Relaxed crystal structures

Ti3SiN (P4/mmm), relaxed in r2SCAN:
{"group": "P4/mmm", "cell": {"a": 4.073, "c": 8.106}, "sites": [["Ti", "1a", 0, 0, 0], ["Ti", "1b", 0, 0, 0.5], ["Ti", "4i", 0, 0.5, 0.2243], ["Si", "1c", 0.5, 0.5, 0], ["Si", "1d", 0.5, 0.5, 0.5], ["N", "2g", 0, 0, 0.2572]]}

La3HgN (C2/m), relaxed in r2SCAN:
{"group": "C2/m", "cell": {"a": 10.193, "b": 10.167, "c": 7.19, "beta": 134.4}, "sites": [["La", "4g", 0, 0.2043, 0], ["La", "4h", 0, 0.2763, 0.5], ["La", "4i", 0.2696, 0, 0.9459], ["Hg", "4i", 0.2554, 0, 0.4948], ["N", "4e", 0.25, 0.25, 0]]}
